Relaxed structures from a DFT study of SiBr3CH3 adsorbed on Si/Ti-terminated C54-TiSi2(131) (axes a < b < c)

They can include metastable forms and reference structures, such as a clean host or a free molecule. Learned potentials proposed many of the starting structures, and made any amorphous part.

A slab (Br3CH3Si49Ti24), relaxed in rev-vdW-DF2 with the first 36 atoms held:
80
Lattice="11.2998 0 0 -0.3276 9.7828 0 0 0 27.5" pbc="T T F"
Ti 2.534 0.134 6.02
Si -0.004 1.211 6
Si 8.731 2.317 6.04
Ti 6.192 3.394 6.02
Si 3.653 4.472 6
Si 1.088 5.578 6.04
Ti 9.849 6.655 6.02
Si 7.311 7.733 6
Si 4.746 8.839 6.04
Si 6.667 0.95 6.575
Si 4.103 2.057 6.615
Ti 1.564 3.134 6.595
Si 10.325 4.211 6.575
Si 7.76 5.317 6.615
Ti 5.221 6.395 6.595
Si 2.682 7.472 6.575
Si 0.117 8.578 6.615
Ti 8.879 9.656 6.595
Si 4.083 0.167 8.302
Si 1.518 1.274 8.342
Ti 10.279 2.351 8.322
Si 7.74 3.428 8.302
Si 5.175 4.535 8.342
Ti 2.636 5.612 8.322
Si 0.098 6.689 8.302
Si 8.832 7.796 8.342
Ti 6.294 8.873 8.322
Si 8.189 1.013 8.918
Ti 5.651 2.09 8.898
Si 3.112 3.168 8.878
Si 0.547 4.274 8.918
Ti 9.308 5.351 8.898
Si 6.769 6.428 8.878
Si 4.204 7.535 8.918
Ti 1.666 8.612 8.898
Si 10.427 9.69 8.878
Si 0.514 2.392 10.627
Si 4.181 5.648 10.623
Si 7.829 8.909 10.628
Si 5.599 0.264 10.687
Ti 3.045 1.334 10.68
Si 9.259 3.527 10.69
Ti 6.704 4.592 10.691
Si 1.624 6.772 10.673
Ti 10.362 7.849 10.676
Ti 9.725 1.044 11.193
Si 7.227 2.147 11.178
Ti 2.101 4.294 11.188
Si 10.888 5.408 11.189
Ti 5.746 7.563 11.204
Si 3.242 8.678 11.193
Si 4.613 3.254 11.279
Si 8.272 6.524 11.296
Si 0.629 9.779 11.283
Ti 7.13 0.288 12.892
Si 4.664 1.278 12.938
Ti 10.792 3.549 12.899
Si 8.35 4.563 12.939
Ti 3.156 6.796 12.878
Si 0.706 7.793 12.856
Si 1.979 2.478 12.973
Si 5.638 5.735 12.977
Si 9.291 8.992 12.957
Si 11.248 1.059 13.425
Ti 6.214 3.262 13.442
Si 8.745 2.12 13.512
Si 3.626 4.312 13.492
Si 1.152 5.331 13.491
Ti 9.892 6.547 13.498
Si 7.261 7.585 13.492
Si 4.759 8.631 13.512
Ti 2.191 9.773 13.506
H 9.835 0.33 15.836
Br 10.451 6.73 16.192
Br 1.9 9.302 16.232
C 10.171 0.258 16.881
Si -0.161 8.738 17.07
H 10.573 1.233 17.194
H 8.991 9.767 17.523
Br 0.25 8.304 19.212

A slab (Br3CH3Si49Ti24), relaxed in rev-vdW-DF2 with the first 36 atoms held:
80
Lattice="11.2998 0 0 -0.3276 9.7828 0 0 0 27.5" pbc="T T F"
Ti 2.534 0.134 6.02
Si -0.004 1.211 6
Si 8.731 2.317 6.04
Ti 6.192 3.394 6.02
Si 3.653 4.472 6
Si 1.088 5.578 6.04
Ti 9.849 6.655 6.02
Si 7.311 7.733 6
Si 4.746 8.839 6.04
Si 6.667 0.95 6.575
Si 4.103 2.057 6.615
Ti 1.564 3.134 6.595
Si 10.325 4.211 6.575
Si 7.76 5.317 6.615
Ti 5.221 6.395 6.595
Si 2.682 7.472 6.575
Si 0.117 8.578 6.615
Ti 8.879 9.656 6.595
Si 4.083 0.167 8.302
Si 1.518 1.274 8.342
Ti 10.279 2.351 8.322
Si 7.74 3.428 8.302
Si 5.175 4.535 8.342
Ti 2.636 5.612 8.322
Si 0.098 6.689 8.302
Si 8.832 7.796 8.342
Ti 6.294 8.873 8.322
Si 8.189 1.013 8.918
Ti 5.651 2.09 8.898
Si 3.112 3.168 8.878
Si 0.547 4.274 8.918
Ti 9.308 5.351 8.898
Si 6.769 6.428 8.878
Si 4.204 7.535 8.918
Ti 1.666 8.612 8.898
Si 10.427 9.69 8.878
Si 0.512 2.387 10.624
Si 4.172 5.654 10.63
Si 7.838 8.906 10.621
Si 5.605 0.252 10.676
Ti 3.048 1.331 10.674
Si 9.255 3.523 10.687
Ti 6.701 4.595 10.688
Si 1.615 6.787 10.686
Ti 10.364 7.851 10.688
Ti 9.735 1.038 11.21
Si 7.228 2.151 11.189
Ti 2.081 4.309 11.168
Si 10.886 5.406 11.178
Ti 5.753 7.554 11.208
Si 3.241 8.673 11.188
Si 0.957 0.004 11.307
Si 4.614 3.258 11.275
Si 8.271 6.518 11.287
Ti 7.139 0.27 12.873
Si 4.692 1.287 12.878
Si 1.959 2.486 12.934
Ti 10.782 3.543 12.89
Si 8.329 4.536 12.93
Ti 3.148 6.805 12.892
Si 0.71 7.815 12.92
Si 5.635 5.721 12.989
Si 9.291 8.989 12.978
Si 3.562 4.313 13.432
Ti 9.878 6.519 13.446
Ti 2.574 0.031 13.505
Si -0.034 1.054 13.514
Si 8.746 2.091 13.509
Ti 6.191 3.248 13.496
Si 1.12 5.351 13.519
Si 7.29 7.574 13.5
Si 4.769 8.621 13.479
H 5.961 9.616 15.891
Br 2.762 0.932 16.138
Br 5.713 3.346 16.203
C 6.011 0.023 16.94
Si 4.805 1.416 17.063
H 5.231 8.893 17.354
H 6.912 0.286 17.514
Br 4.342 1.927 19.175

A slab (Br3CH3Si49Ti24), relaxed in rev-vdW-DF2 with the first 36 atoms held:
80
Lattice="11.2998 0 0 -0.3276 9.7828 0 0 0 27.5" pbc="T T F"
Ti 2.534 0.134 6.02
Si -0.004 1.211 6
Si 8.731 2.317 6.04
Ti 6.192 3.394 6.02
Si 3.653 4.472 6
Si 1.088 5.578 6.04
Ti 9.849 6.655 6.02
Si 7.311 7.733 6
Si 4.746 8.839 6.04
Si 6.667 0.95 6.575
Si 4.103 2.057 6.615
Ti 1.564 3.134 6.595
Si 10.325 4.211 6.575
Si 7.76 5.317 6.615
Ti 5.221 6.395 6.595
Si 2.682 7.472 6.575
Si 0.117 8.578 6.615
Ti 8.879 9.656 6.595
Si 4.083 0.167 8.302
Si 1.518 1.274 8.342
Ti 10.279 2.351 8.322
Si 7.74 3.428 8.302
Si 5.175 4.535 8.342
Ti 2.636 5.612 8.322
Si 0.098 6.689 8.302
Si 8.832 7.796 8.342
Ti 6.294 8.873 8.322
Si 8.189 1.013 8.918
Ti 5.651 2.09 8.898
Si 3.112 3.168 8.878
Si 0.547 4.274 8.918
Ti 9.308 5.351 8.898
Si 6.769 6.428 8.878
Si 4.204 7.535 8.918
Ti 1.666 8.612 8.898
Si 10.427 9.69 8.878
Si 0.514 2.393 10.626
Si 4.174 5.653 10.628
Si 7.83 8.914 10.626
Si 5.604 0.264 10.689
Ti 3.045 1.333 10.691
Si 9.259 3.519 10.682
Ti 6.705 4.591 10.681
Si 1.618 6.782 10.681
Ti 10.36 7.851 10.683
Ti 9.737 1.039 11.193
Si 7.23 2.147 11.192
Ti 2.086 4.304 11.195
Si 10.886 5.407 11.179
Ti 5.748 7.567 11.209
Si 3.248 8.671 11.177
Si 0.949 0.003 11.277
Si 4.615 3.262 11.282
Si 8.264 6.526 11.288
Ti 7.132 0.282 12.904
Si 4.684 1.304 12.933
Ti 10.788 3.545 12.89
Si 8.343 4.545 12.898
Ti 3.144 6.809 12.892
Si 0.697 7.805 12.903
Si 1.968 2.479 12.972
Si 5.635 5.732 12.959
Si 9.28 8.997 12.966
Ti 2.551 0.008 13.433
Ti 9.871 6.526 13.445
Si 11.26 1.05 13.488
Si 8.773 2.085 13.499
Ti 6.213 3.282 13.493
Si 3.588 4.321 13.464
Si 1.107 5.364 13.521
Si 7.287 7.57 13.506
Si 4.744 8.64 13.499
H 3.598 1.926 15.84
Br 6.429 3.912 16.128
Br 6.633 0.322 16.765
C 3.728 2.036 16.93
Si 5.534 2.159 17.319
H 3.206 2.949 17.252
H 3.299 1.166 17.449
Br 5.887 2.673 19.449

A slab (Br3CH3Si49Ti24), relaxed in rev-vdW-DF2 with the first 36 atoms held:
80
Lattice="11.2998 0 0 -0.3276 9.7828 0 0 0 27.5" pbc="T T F"
Ti 2.534 0.134 6.02
Si -0.004 1.211 6
Si 8.731 2.317 6.04
Ti 6.192 3.394 6.02
Si 3.653 4.472 6
Si 1.088 5.578 6.04
Ti 9.849 6.655 6.02
Si 7.311 7.733 6
Si 4.746 8.839 6.04
Si 6.667 0.95 6.575
Si 4.103 2.057 6.615
Ti 1.564 3.134 6.595
Si 10.325 4.211 6.575
Si 7.76 5.317 6.615
Ti 5.221 6.395 6.595
Si 2.682 7.472 6.575
Si 0.117 8.578 6.615
Ti 8.879 9.656 6.595
Si 4.083 0.167 8.302
Si 1.518 1.274 8.342
Ti 10.279 2.351 8.322
Si 7.74 3.428 8.302
Si 5.175 4.535 8.342
Ti 2.636 5.612 8.322
Si 0.098 6.689 8.302
Si 8.832 7.796 8.342
Ti 6.294 8.873 8.322
Si 8.189 1.013 8.918
Ti 5.651 2.09 8.898
Si 3.112 3.168 8.878
Si 0.547 4.274 8.918
Ti 9.308 5.351 8.898
Si 6.769 6.428 8.878
Si 4.204 7.535 8.918
Ti 1.666 8.612 8.898
Si 10.427 9.69 8.878
Si 0.523 2.384 10.621
Si 4.17 5.648 10.624
Si 7.83 8.915 10.63
Si 5.601 0.265 10.686
Ti 3.049 1.33 10.689
Si 9.262 3.513 10.676
Ti 6.706 4.592 10.674
Si 1.613 6.784 10.687
Ti 10.359 7.856 10.688
Ti 9.738 1.033 11.208
Si 7.226 2.151 11.188
Ti 2.093 4.299 11.21
Si 10.886 5.412 11.189
Ti 5.738 7.57 11.168
Si 3.244 8.667 11.178
Si 4.615 3.265 11.307
Si 8.272 6.519 11.274
Si 0.629 9.779 11.287
Ti 7.133 0.283 12.893
Si 4.695 1.293 12.92
Ti 10.796 3.531 12.873
Si 8.35 4.548 12.878
Si 5.617 5.747 12.934
Ti 3.14 6.804 12.89
Si 0.687 7.797 12.93
Si 1.977 2.467 12.978
Si 9.293 8.983 12.989
Si 7.219 7.575 13.431
Ti 2.236 9.78 13.446
Si -0.024 1.052 13.501
Si 8.755 2.099 13.48
Ti 6.232 3.292 13.505
Si 3.624 4.315 13.514
Si 1.104 5.352 13.509
Ti 9.849 6.51 13.496
Si 4.778 8.613 13.519
H 9.957 3.105 15.889
Br 6.426 4.194 16.14
Br 9.373 6.614 16.202
C 9.677 3.292 16.938
Si 8.469 4.683 17.062
H 9.225 2.377 17.349
H 10.577 3.555 17.514
Br 8.008 5.194 19.175
